Relaxed structures: I4/mmm K2HgO2(001) on I-42d CuGaSe2(110)

6 cells of K2HgO2(001) on 2 of CuGaSe2(110), with [010] along [1-10]; the film is strained by +2.6% and −4.6% in the plane and +0.5% along its normal. The learned potential PET-MAD placed the film on the substrate, for up to three pairs of terminations. DFT then relaxed up to 6 Å on each side of the interface, with the rest of the substrate held and the rest of the film rigid, and the same atoms of each slab alone.

The interface (24 Cu, 24 Ga, 18 Hg, 36 K, 36 O and 48 Se atoms), relaxed in r2SCAN+rVV10:
186
Lattice="4.6083 6.4309 0 -8.9742 6.4309 0 0 0 57.6" pbc="T T F"
Se -3.401 2.473 6.789
Se -5.584 8.904 6.789
Se -7.938 5.701 7.131
Se -1.146 5.7 7.131
Cu -1.494 3.41 7.734
Ga -5.898 6.819 7.709
Ga 0.893 6.819 7.709
Cu -3.676 9.841 7.734
Cu -6.474 9.459 8.931
Cu 0.317 9.459 8.931
Se 0.098 2.423 9.143
Se -4.485 5.522 9.139
Se 2.306 5.522 9.139
Ga -2.25 6.434 9.128
Ga 4.541 6.435 9.128
Se -2.085 8.853 9.143
Ga -1.067 3.226 11.099
Se -7.863 5.647 11.119
Se -1.071 5.647 11.119
Cu -5.586 6.423 11.084
Cu 1.205 6.423 11.084
Se -5.537 8.832 11.074
Se 1.254 8.832 11.074
Ga -3.25 9.657 11.099
Cu 0 0 13.077
Se 0.021 2.399 13.093
Ga -4.487 3.215 13.077
Ga 2.304 3.215 13.077
Se -4.448 5.639 13.062
Se 2.343 5.639 13.062
Cu -2.183 6.431 13.077
Se -2.161 8.83 13.093
Se -1.07 5.615 15.04
Se -3.253 12.045 15.04
Se -3.356 2.424 15.071
Cu -1.091 3.215 15.055
Ga -5.579 6.431 15.055
Ga 1.213 6.431 15.055
Se -5.539 8.855 15.071
Cu -3.274 9.646 15.055
Ga 0 0 17.033
Se 0.039 2.424 17.018
Cu -4.487 3.215 17.033
Cu 2.304 3.215 17.033
Se -4.466 5.615 17.048
Se 2.326 5.615 17.048
Ga -2.183 6.431 17.033
Se -2.144 8.855 17.018
Ga -1.091 3.215 19.011
Se -7.843 5.639 19.026
Se -1.052 5.639 19.026
Cu -5.579 6.431 19.011
Cu 1.213 6.431 19.011
Se -5.557 8.83 18.996
Se 1.234 8.83 18.996
Ga -3.274 9.646 19.011
Cu 0 0 20.989
Se 0.021 2.399 21.004
Ga -4.487 3.215 20.989
Ga 2.304 3.215 20.989
Se -4.448 5.639 20.974
Se 2.343 5.639 20.974
Cu -2.183 6.431 20.989
Se -2.161 8.83 21.004
Se -3.356 2.424 22.982
Cu -1.091 3.215 22.967
Se -1.07 5.615 22.952
Ga -5.579 6.431 22.967
Ga 1.213 6.431 22.967
Se -5.539 8.855 22.982
Cu -3.274 9.646 22.967
Se -3.253 12.045 22.952
Se 0.019 2.444 24.931
Ga -2.155 6.45 24.939
Ga -8.949 6.454 24.941
Se -2.151 8.867 24.921
Se -4.433 5.601 24.964
Se 2.351 5.604 24.967
Cu -6.676 9.623 24.985
Cu 0.128 9.618 24.996
Ga -1.168 3.2 26.936
Se -7.777 5.617 26.896
Se -1.032 5.638 26.931
Se -5.55 8.657 26.887
Se 1.222 8.688 26.93
Ga -3.331 9.611 26.929
Cu 1.365 6.17 27.112
Cu -5.352 6.127 27.16
Ga -4.861 3.723 28.143
Ga 2.001 3.634 28.184
Cu 4.267 6.65 28.339
Cu -2.611 6.673 28.355
Se 0.007 2.497 28.918
Se -2.21 8.953 28.948
Se 2.357 5.678 29.214
Se -4.465 5.69 29.345
K -7.043 5.282 31.855
K -1.726 6.353 31.902
K -4.726 8.519 31.882
K -1.061 1.009 31.997
K -4.04 3.153 31.953
K 1.215 4.218 32.029
O -1.42 3.687 32.439
O -4.385 5.842 32.401
O 0.894 6.914 32.429
O -7.371 7.961 32.378
O -2.08 9.037 32.385
O -5.072 11.178 32.41
Hg -7.37 7.958 34.346
Hg -1.419 3.689 34.401
Hg -4.387 5.845 34.367
Hg 0.894 6.911 34.391
Hg -2.089 9.038 34.351
Hg -5.069 11.18 34.374
O -4.396 5.829 36.338
O -7.384 7.968 36.317
O -2.093 9.042 36.323
O -5.08 11.185 36.345
O -1.407 3.685 36.369
O 0.899 6.9 36.36
K -1.06 1.004 36.74
K -4.052 3.148 36.74
K 1.244 4.22 36.74
K -7.043 5.292 36.74
K -1.748 6.364 36.74
K -4.739 8.507 36.74
K -1.404 3.684 38.986
K -4.396 5.827 38.986
K 0.9 6.899 38.986
K -7.387 7.971 38.986
K -2.092 9.043 38.986
K -5.083 11.187 38.986
O -1.06 1.004 39.392
O -4.051 3.147 39.392
O 1.244 4.219 39.392
O -7.043 5.291 39.392
O -1.747 6.363 39.392
O -4.739 8.506 39.392
Hg -1.062 1.004 41.379
Hg -4.053 3.147 41.379
Hg 1.242 4.219 41.379
Hg -7.044 5.291 41.379
Hg -1.749 6.363 41.379
Hg -4.74 8.506 41.379
O -1.061 1.004 43.366
O -4.052 3.148 43.366
O 1.244 4.22 43.366
O -7.043 5.291 43.366
O -1.748 6.363 43.366
O -4.739 8.507 43.366
K -1.404 3.684 43.771
K -4.396 5.828 43.771
K 0.9 6.899 43.771
K -7.387 7.971 43.771
K -2.091 9.043 43.771
K -5.083 11.187 43.771
K -1.061 1.004 46.017
K -4.052 3.148 46.017
K 1.243 4.22 46.017
K -7.044 5.292 46.017
K -1.748 6.363 46.017
K -4.739 8.507 46.017
O -1.408 3.682 46.412
O -4.4 5.825 46.412
O 0.896 6.897 46.412
O -7.391 7.969 46.412
O -2.095 9.041 46.412
O -5.087 11.184 46.412
Hg -1.401 3.685 48.383
Hg -4.393 5.829 48.383
Hg 0.903 6.9 48.383
Hg -7.384 7.972 48.383
Hg -2.088 9.044 48.383
Hg -5.08 11.188 48.383
O -1.395 3.687 50.358
O -4.387 5.831 50.358
O 0.909 6.903 50.358
O -7.378 7.974 50.358
O -2.083 9.046 50.358
O -5.074 11.19 50.358
K -1.054 1.008 50.796
K -4.045 3.152 50.796
K 1.25 4.224 50.796
K -7.037 5.295 50.796
K -1.741 6.367 50.796
K -4.732 8.511 50.796

The strained slab of I4/mmm K2HgO2(001) alone (18 Hg, 36 K and 36 O atoms), relaxed in r2SCAN+rVV10:
90
Lattice="4.6083 6.4309 0 -8.9742 6.4309 0 0 0 32" pbc="T T F"
K -1.059 1.009 6.607
K -4.05 3.153 6.608
K 1.245 4.225 6.607
K -7.041 5.296 6.607
K -1.746 6.368 6.607
K -4.737 8.512 6.607
O -1.401 3.689 7.017
O -4.393 5.833 7.016
O 0.903 6.905 7.017
O -7.384 7.977 7.017
O -2.089 9.048 7.016
O -5.08 11.192 7.017
Hg -1.407 3.685 8.987
Hg -4.398 5.828 8.987
Hg 0.897 6.9 8.987
Hg -7.39 7.972 8.987
Hg -2.094 9.043 8.987
Hg -5.086 11.187 8.987
O -1.413 3.679 10.955
O -4.404 5.823 10.955
O 0.891 6.895 10.955
O -7.396 7.967 10.955
O -2.1 9.038 10.955
O -5.092 11.182 10.955
K -1.069 1 11.363
K -4.06 3.144 11.363
K 1.235 4.216 11.363
K -7.052 5.288 11.363
K -1.756 6.359 11.363
K -4.747 8.503 11.363
K -1.413 3.68 13.609
K -4.404 5.823 13.609
K 0.891 6.895 13.609
K -7.396 7.967 13.609
K -2.1 9.039 13.609
K -5.091 11.182 13.609
O -1.068 1 14.014
O -4.06 3.143 14.014
O 1.236 4.215 14.014
O -7.051 5.287 14.014
O -1.756 6.359 14.014
O -4.747 8.502 14.014
Hg -1.07 0.999 16.001
Hg -4.061 3.143 16.001
Hg 1.234 4.215 16.001
Hg -7.053 5.287 16.001
Hg -1.757 6.359 16.001
Hg -4.749 8.502 16.001
O -1.069 1 17.988
O -4.06 3.144 17.988
O 1.235 4.215 17.988
O -7.052 5.287 17.988
O -1.756 6.359 17.988
O -4.748 8.503 17.988
K -1.412 3.68 18.393
K -4.404 5.824 18.393
K 0.892 6.895 18.393
K -7.395 7.967 18.393
K -2.1 9.039 18.393
K -5.091 11.182 18.393
K -1.069 1 20.639
K -4.061 3.144 20.639
K 1.235 4.216 20.639
K -7.052 5.287 20.639
K -1.756 6.359 20.639
K -4.748 8.503 20.639
O -1.417 3.678 21.034
O -4.408 5.821 21.034
O 0.888 6.893 21.034
O -7.399 7.965 21.034
O -2.104 9.037 21.034
O -5.095 11.18 21.034
Hg -1.409 3.681 23.005
Hg -4.401 5.824 23.005
Hg 0.895 6.896 23.005
Hg -7.392 7.968 23.005
Hg -2.097 9.04 23.005
Hg -5.088 11.183 23.005
O -1.404 3.683 24.98
O -4.395 5.827 24.98
O 0.9 6.899 24.98
O -7.387 7.97 24.98
O -2.091 9.042 24.98
O -5.083 11.186 24.98
K -1.062 1.004 25.418
K -4.054 3.148 25.418
K 1.242 4.22 25.418
K -7.045 5.291 25.418
K -1.749 6.363 25.418
K -4.741 8.507 25.418
